Relaxed crystal structures

YbAlO3 (Pnma), relaxed in HSE06:
{"group": "Pnma", "cell": {"a": 5.324, "b": 7.309, "c": 5.122}, "sites": [["Yb", "4c", 0.0597, 0.25, 0.4879], ["Al", "4a", 0, 0, 0], ["O", "4c", 0.4728, 0.25, 0.5917], ["O", "8d", 0.2002, 0.5472, 0.6995]]}

AlHfO2N (Pnma), relaxed in HSE06:
{"group": "Pnma", "cell": {"a": 5.34, "b": 7.306, "c": 4.996}, "sites": [["Hf", "4c", 0.0684, 0.25, 0.5062], ["Al", "4a", 0, 0, 0], ["N", "4c", 0.4498, 0.25, 0.6116], ["O", "8d", 0.1784, 0.5556, 0.6739]]}

TlAlO3 (Pnma), relaxed in HSE06:
{"group": "Pnma", "cell": {"a": 5.282, "b": 7.501, "c": 5.166}, "sites": [["Tl", "4c", 0.0416, 0.25, 0.4862], ["Al", "4a", 0, 0, 0], ["O", "4c", 0.4628, 0.25, 0.5998], ["O", "8d", 0.2071, 0.553, 0.7045]]}

LuAlO3 (C2/c), relaxed in HSE06:
{"group": "C2/c", "cell": {"a": 11.214, "b": 6.491, "c": 10.775, "beta": 109.95}, "sites": [["Lu", "8f", 0.0852, 0.2467, 0.4993], ["Lu", "4c", 0.25, 0.25, 0], ["Al", "8f", 0.1377, 0.4447, 0.247], ["Al", "4e", 0, 0.8576, 0.25], ["O", "8f", 0.119, 0.4076, 0.0804], ["O", "8f", 0.2312, 0.4054, 0.4107], ["O", "8f", 0.1344, 0.7165, 0.2485], ["O", "8f", 0.0556, 0.9376, 0.4128], ["O", "4e", 0, 0.3164, 0.25]]}
